Relaxed structures: Sc2Ni2O7

In Sc2Ni2O7, one Sc atom in 8 was replaced by Ti or Dy. All runs used one cell of 44 atoms, in which the atoms and the lattice relaxed.

Sc2Ni2O7 (Fd-3m), relaxed in PBEsol:
{"group": "Fd-3m", "origin": 2, "cell": {"a": 9.424}, "sites": [["Ni", "16c", 0, 0, 0], ["O", "8b", 0.125, 0.125, 0.625], ["O", "48f", 0.0863, 0.375, 0.375], ["Sc", "16d", 0, 0, 0.5]]}

Ti substituting for Sc in Sc2Ni2O7 (Fd-3m), 1 in 8, relaxed in PBEsol:
{"group": "P2/m", "cell": {"a": 6.651, "b": 6.646, "c": 9.402, "beta": 90.08}, "sites": [["Ni", "1b", 0, 0.5, 0], ["Ni", "1c", 0, 0, 0.5], ["Ni", "1e", 0.5, 0.5, 0], ["Ni", "1g", 0.5, 0, 0.5], ["Ni", "4o", 0.2505, 0.2492, 0.7511], ["O", "2m", 0.2497, 0, 0.4113], ["O", "2m", 0.2603, 0, 0.8403], ["O", "2m", 0.2631, 0, 0.1178], ["O", "2n", 0.2498, 0.5, 0.3743], ["O", "2n", 0.2502, 0.5, 0.6643], ["O", "2n", 0.251, 0.5, 0.0881], ["O", "4o", 0.037, 0.2852, 0.8754], ["O", "4o", 0.0386, 0.2111, 0.6257], ["O", "4o", 0.4592, 0.2807, 0.8805], ["O", "4o", 0.4622, 0.2122, 0.626], ["Sc", "1a", 0, 0, 0], ["Sc", "1f", 0, 0.5, 0.5], ["Sc", "1h", 0.5, 0.5, 0.5], ["Sc", "4o", 0.2498, 0.2504, 0.2506], ["Ti", "1d", 0.5, 0, 0]]}

Ti substituting for Sc in Sc2Ni2O7 (Fd-3m), 1 in 8, relaxed in r2SCAN:
{"group": "P2/m", "cell": {"a": 6.669, "b": 6.662, "c": 9.427, "beta": 90.09}, "sites": [["Ni", "1b", 0, 0.5, 0], ["Ni", "1c", 0, 0, 0.5], ["Ni", "1e", 0.5, 0.5, 0], ["Ni", "1g", 0.5, 0, 0.5], ["Ni", "4o", 0.2505, 0.2492, 0.7511], ["O", "2m", 0.2496, 0, 0.4126], ["O", "2m", 0.2602, 0, 0.8391], ["O", "2m", 0.2638, 0, 0.1175], ["O", "2n", 0.2498, 0.5, 0.3743], ["O", "2n", 0.2502, 0.5, 0.6658], ["O", "2n", 0.2513, 0.5, 0.0867], ["O", "4o", 0.0381, 0.2863, 0.8753], ["O", "4o", 0.04, 0.2099, 0.6256], ["O", "4o", 0.4581, 0.2826, 0.8804], ["O", "4o", 0.461, 0.211, 0.626], ["Sc", "1a", 0, 0, 0], ["Sc", "1f", 0, 0.5, 0.5], ["Sc", "1h", 0.5, 0.5, 0.5], ["Sc", "4o", 0.2499, 0.2504, 0.2507], ["Ti", "1d", 0.5, 0, 0]]}

Ti substituting for Sc in Sc2Ni2O7 (Fd-3m), 1 in 8, relaxed in HSE06:
{"group": "P2/m", "cell": {"a": 6.643, "b": 6.638, "c": 9.394, "beta": 90.09}, "sites": [["Ni", "1b", 0, 0.5, 0], ["Ni", "1c", 0, 0, 0.5], ["Ni", "1e", 0.5, 0.5, 0], ["Ni", "1g", 0.5, 0, 0.5], ["Ni", "4o", 0.2506, 0.249, 0.7511], ["O", "2m", 0.2496, 0, 0.4136], ["O", "2m", 0.2602, 0, 0.8383], ["O", "2m", 0.2643, 0, 0.1172], ["O", "2n", 0.2499, 0.5, 0.3743], ["O", "2n", 0.2504, 0.5, 0.6671], ["O", "2n", 0.251, 0.5, 0.0859], ["O", "4o", 0.039, 0.2871, 0.8754], ["O", "4o", 0.0409, 0.2092, 0.6257], ["O", "4o", 0.4572, 0.2822, 0.8807], ["O", "4o", 0.4603, 0.2102, 0.626], ["Sc", "1a", 0, 0, 0], ["Sc", "1f", 0, 0.5, 0.5], ["Sc", "1h", 0.5, 0.5, 0.5], ["Sc", "4o", 0.2498, 0.2504, 0.2508], ["Ti", "1d", 0.5, 0, 0]]}

Dy substituting for Sc in Sc2Ni2O7 (Fd-3m), 1 in 8, spin-polarized, relaxed in PBEsol:
{"group": "P2/m", "cell": {"a": 6.699, "b": 6.688, "c": 9.467, "beta": 90.15}, "sites": [["Dy", "1d", 0.5, 0, 0], ["Ni", "1b", 0, 0.5, 0], ["Ni", "1c", 0, 0, 0.5], ["Ni", "1e", 0.5, 0.5, 0], ["Ni", "1g", 0.5, 0, 0.5], ["Ni", "4o", 0.2497, 0.2514, 0.7488], ["O", "2m", 0.2395, 0, 0.1315], ["O", "2m", 0.2437, 0, 0.834], ["O", "2m", 0.2498, 0, 0.415], ["O", "2n", 0.2492, 0.5, 0.0863], ["O", "2n", 0.2492, 0.5, 0.3765], ["O", "2n", 0.25, 0.5, 0.6623], ["O", "4o", 0.0385, 0.212, 0.6244], ["O", "4o", 0.0398, 0.2902, 0.8749], ["O", "4o", 0.4617, 0.2113, 0.6246], ["O", "4o", 0.4633, 0.2941, 0.8712], ["Sc", "1a", 0, 0, 0], ["Sc", "1f", 0, 0.5, 0.5], ["Sc", "1h", 0.5, 0.5, 0.5], ["Sc", "4o", 0.2454, 0.2513, 0.2531]]}
